Relaxed structures from a DFT study of an interstitial N2 molecule in amorphous In-Ga-Zn oxide (In:Ga:Zn = 2:1:1)

They can include metastable forms and reference structures, such as a clean host or a free molecule. Learned potentials proposed many of the starting structures, and made any amorphous part.

A periodic cell (Ga18In36N2O99Zn18), relaxed in r2SCAN:
173
Lattice="12.9428 0 0 0 12.9428 0 0 0 12.9428" pbc="T T T"
O 8.73 11.621 0.028
O 9.153 4.002 0.144
O 1.814 2.655 0.191
O 6.997 8.88 0.157
O 2.42 12.527 0.45
In 12.354 9.293 0.517
O 10.068 0.974 0.626
O 9.995 8.696 0.695
Zn 5.493 10.075 0.724
In 3.615 1.337 0.826
O 12.216 2.976 0.876
In 1.403 6.314 0.891
Zn 7.012 7.12 0.852
Zn 8.491 9.924 0.928
In 4.946 4.913 1.106
O 3.665 9.515 1.258
O 11.196 11.263 1.282
O 6.065 11.759 1.405
Zn 2.629 11.182 1.794
Ga 0.884 2.891 1.927
Ga 8.732 4.562 1.896
Zn 9.387 12.358 1.923
In 7.077 2.051 2.023
O 10.739 5.198 2.048
O 5.484 6.859 2.05
O 12.423 7.725 1.969
O 0.83 10.307 2.017
In 10.809 2.098 2.171
O 6.744 4.198 2.222
O 8.3 6.391 2.202
In 10.291 7.262 2.23
O 0.976 4.733 2.258
O 5.065 1.727 2.392
Ga 12.392 11.53 2.628
O 2.377 2.027 2.709
O 8.995 2.936 2.795
O 3.727 4.736 2.777
O 2.28 7.086 2.773
O 8.446 10.62 2.819
O 7.811 0.301 2.922
In 4.148 8.195 2.977
O 0.344 0.068 3.149
Ga 6.758 11.567 3.087
In 0.947 8.656 3.247
Zn 12.119 4.681 3.347
O 10.56 0.364 3.405
O 12.435 2.725 3.448
O 5.496 9.833 3.434
O 3.119 12.119 3.416
Ga 2.103 5.348 3.614
In 6.437 5.831 3.667
Ga 2.026 0.57 3.8
In 4.222 3.03 3.799
O 11.683 10.501 3.961
O 10.136 7.783 4.279
In 9.643 10.064 4.498
In 8.862 0.916 4.648
O 0.208 5.772 4.587
O 2.828 9.236 4.565
O 5.046 7.174 4.692
In 12.149 0.962 4.8
In 4.17 10.969 4.827
O 6.072 12.084 4.771
Zn 6.196 8.722 4.94
O 5.444 4.409 5.049
O 2.613 4.432 5.118
O 0.275 8.616 5.126
N 10.615 4.392 5.236
O 7.83 5.616 5.25
Zn 11.749 7.349 5.189
O 7.287 2.252 5.253
O 1.299 1.346 5.386
O 4.077 1.76 5.427
Zn 5.832 0.949 5.508
O 7.955 9.167 5.462
O 8.842 11.92 5.615
Zn 8.73 7.339 5.685
Ga 12.49 10.342 5.733
O 10.436 1.666 5.817
Ga 7.049 3.979 5.908
O 12.605 12.185 6.066
N 10.201 4.818 6.155
In 4.145 5.791 6.181
Ga 2.107 8.66 6.246
Ga 0.685 5.685 6.404
O 2.208 6.786 6.429
O 10.822 9.821 6.356
O 5.406 9.903 6.352
O 3.095 11.917 6.366
In 2.485 2.787 6.48
In 7.17 11.011 6.649
Zn 1.376 12.703 6.673
O 12.145 6.71 6.976
O 0.839 9.801 7.133
Zn 10.199 11.476 7.051
O 5.935 12.886 7.374
O 0.895 4.186 7.506
O 5.344 6.931 7.509
Ga 9.973 1.623 7.586
O 3.677 4.202 7.635
O 8.854 7.538 7.64
O 6.862 4.322 7.734
Ga 4.071 12.749 7.676
Ga 5.029 8.767 7.821
O 3.223 8.962 7.781
O 2.678 1.15 7.928
Zn 12.61 8.332 7.927
O 8.172 1.765 8.029
O 8.66 10.752 8.215
O 10.427 12.916 8.211
O 10.433 3.213 8.313
In 7.217 6.42 8.343
Zn 5.21 3.625 8.658
Ga 6.82 0.836 8.829
Zn 2.27 4.837 8.841
Zn 10.545 6.493 8.782
Ga 9.14 9.049 8.754
O 6.455 9.202 8.836
O 12.934 1.646 8.923
Zn 8.54 3.599 8.878
O 10.944 8.572 8.984
In 2.099 10.289 8.973
O 3.884 11.54 9.002
In 12.227 3.705 9.182
O 0.396 11.503 9.345
O 5.415 1.848 9.414
O 8.94 5.485 9.36
Ga 1.751 1.48 9.499
O 12.168 5.745 9.563
O 0.818 8.573 9.593
In 11.869 0.036 9.703
Zn 9.051 12.119 9.785
O 1.539 3.188 10.301
O 6.65 6.733 10.312
In 12.209 9.879 10.294
O 7.293 12.741 10.262
O 2.418 5.896 10.369
O 4.673 4.226 10.486
O 10.653 11.217 10.524
O 8.708 8.81 10.61
O 7.749 3.305 10.727
O 2.326 0.406 10.818
O 10.048 0.723 10.792
In 0.495 6.856 10.824
In 6.533 8.993 10.899
In 4.134 12.104 10.954
In 4.718 6.229 11.075
O 11.347 3.345 11.194
O 4.52 8.243 11.223
O 2.533 10.69 11.179
In 8.034 5.342 11.343
In 5.84 2.51 11.44
O 11.739 8.269 11.643
O 5.645 10.807 11.738
O 12.694 0.349 11.759
In 2.807 4.056 11.757
Ga 9.915 8.093 11.814
Ga 1.296 12.112 11.9
In 9.222 2.19 11.952
In 0.075 2.365 11.973
O 9.711 6.32 12.134
O 12.935 10.767 12.134
O 4.954 0.622 12.151
In 2.977 9.012 12.265
O 0.176 5.43 12.4
In 10.783 12.262 12.394
In 6.879 12.486 12.457
O 6.338 5.658 12.625
O 1.256 8.033 12.662
In 11.154 4.822 12.769
O 7.314 1.644 12.895
O 4.456 3.164 12.927
O 3.312 5.776 12.919

A periodic cell (Ga18In36N2O99Zn18), relaxed in HSE06:
173
Lattice="12.9428 0 0 0 12.9428 0 0 0 12.9428" pbc="T T T"
O 8.719 11.638 0.04
O 9.178 3.992 0.133
O 1.815 2.661 0.159
O 6.99 8.886 0.172
O 2.437 12.526 0.439
In 12.358 9.286 0.521
O 10.062 0.98 0.639
O 9.963 8.673 0.706
Zn 5.488 10.082 0.737
In 3.622 1.338 0.81
O 12.223 2.955 0.867
In 1.444 6.288 0.866
Zn 7.001 7.121 0.862
Zn 8.49 9.936 0.937
In 4.956 4.895 1.101
O 3.66 9.513 1.261
O 11.202 11.26 1.268
O 6.076 11.764 1.412
Zn 2.621 11.184 1.795
Ga 0.886 2.893 1.904
Ga 8.742 4.569 1.876
Zn 9.38 12.377 1.935
In 7.077 2.059 2.021
O 10.749 5.213 2.027
O 12.398 7.765 1.988
O 0.827 10.303 2.035
O 5.476 6.841 2.057
In 10.807 2.112 2.169
O 6.746 4.198 2.21
O 0.992 4.73 2.239
O 8.307 6.384 2.194
In 10.289 7.264 2.243
O 5.064 1.749 2.373
Ga 12.384 11.517 2.625
O 2.371 2.016 2.67
O 8.996 2.95 2.77
O 3.724 4.718 2.759
O 2.288 7.081 2.753
O 8.449 10.646 2.832
O 7.803 0.329 2.943
In 4.155 8.187 2.979
O 0.323 0.067 3.136
Ga 6.768 11.591 3.091
In 0.963 8.639 3.23
Zn 12.138 4.686 3.32
O 10.546 0.399 3.41
O 12.431 2.728 3.434
O 5.48 9.831 3.434
O 3.099 12.118 3.422
Ga 2.106 5.346 3.603
In 6.44 5.821 3.66
Ga 2.005 0.574 3.765
In 4.225 3.033 3.788
O 11.647 10.54 3.972
O 10.139 7.787 4.282
In 9.638 10.071 4.508
O 0.232 5.773 4.567
O 2.842 9.228 4.565
In 8.867 0.92 4.665
O 5.061 7.166 4.68
In 12.148 0.964 4.789
In 4.17 10.968 4.812
O 6.063 12.083 4.768
Zn 6.184 8.735 4.941
O 5.45 4.413 5.034
O 2.627 4.443 5.109
O 0.28 8.656 5.095
O 7.829 5.616 5.235
Zn 11.772 7.37 5.178
O 7.301 2.253 5.273
N 10.624 4.404 5.25
O 1.309 1.367 5.353
O 4.092 1.792 5.42
O 7.954 9.176 5.447
Zn 5.833 0.953 5.515
O 8.827 11.928 5.628
Zn 8.725 7.347 5.69
Ga 12.488 10.359 5.728
O 10.447 1.637 5.835
Ga 7.049 3.988 5.899
O 12.642 12.197 6.037
N 10.205 4.804 6.171
In 4.152 5.797 6.171
Ga 2.108 8.669 6.243
O 3.121 11.923 6.347
Ga 0.704 5.693 6.388
O 2.224 6.797 6.406
O 10.829 9.838 6.359
O 5.415 9.91 6.364
In 2.498 2.799 6.463
In 7.169 11.012 6.638
Zn 1.411 12.728 6.626
O 12.178 6.722 6.952
O 0.832 9.789 7.132
Zn 10.169 11.469 7.072
O 5.929 12.887 7.385
O 0.905 4.189 7.485
O 5.344 6.94 7.493
Ga 9.985 1.61 7.603
O 3.683 4.21 7.62
O 8.797 7.55 7.649
O 6.865 4.325 7.723
Ga 4.07 12.737 7.677
Ga 5.021 8.77 7.825
O 3.216 8.976 7.785
O 2.674 1.151 7.91
Zn 12.583 8.336 7.932
O 8.187 1.75 8.05
O 8.634 10.739 8.221
O 10.439 12.906 8.236
O 10.443 3.198 8.326
In 7.196 6.411 8.348
Zn 5.21 3.632 8.655
Ga 6.821 0.833 8.835
Zn 2.274 4.813 8.844
Ga 9.104 9.038 8.774
Zn 8.543 3.59 8.883
Zn 10.531 6.493 8.856
O 6.414 9.198 8.878
O 12.93 1.642 8.971
O 10.912 8.558 9
In 2.075 10.277 8.98
O 3.843 11.554 9.011
In 12.229 3.701 9.18
O 5.432 1.859 9.417
O 8.921 5.482 9.359
O 0.374 11.473 9.366
Ga 1.76 1.471 9.49
O 12.182 5.738 9.554
O 0.791 8.568 9.604
In 11.877 0.023 9.726
Zn 9.059 12.125 9.8
O 1.587 3.181 10.273
O 6.634 6.713 10.309
In 12.194 9.87 10.318
O 7.304 12.753 10.273
O 2.414 5.889 10.372
O 4.679 4.231 10.487
O 8.688 8.802 10.629
O 10.658 11.223 10.556
O 7.75 3.305 10.746
O 2.311 0.384 10.806
O 10.061 0.736 10.819
In 0.504 6.846 10.82
In 6.515 8.988 10.923
In 4.122 12.091 10.96
In 4.72 6.219 11.091
O 11.403 3.358 11.188
O 2.541 10.672 11.18
In 8.023 5.341 11.335
O 4.527 8.22 11.289
In 5.842 2.501 11.432
In 2.828 4.034 11.735
O 11.722 8.279 11.662
O 5.638 10.813 11.743
O 12.693 0.332 11.777
Ga 9.901 8.086 11.832
Ga 1.297 12.099 11.902
In 9.196 2.176 11.972
In 0.079 2.342 11.969
O 4.95 0.616 12.133
O 9.713 6.303 12.094
O 0.023 10.737 12.143
In 2.972 9.013 12.278
O 0.158 5.465 12.41
In 10.767 12.276 12.41
In 6.868 12.481 12.457
O 6.345 5.655 12.628
O 1.272 8.014 12.669
In 11.159 4.822 12.752
O 7.299 1.637 12.9
O 4.465 3.153 12.91
O 3.324 5.737 12.909
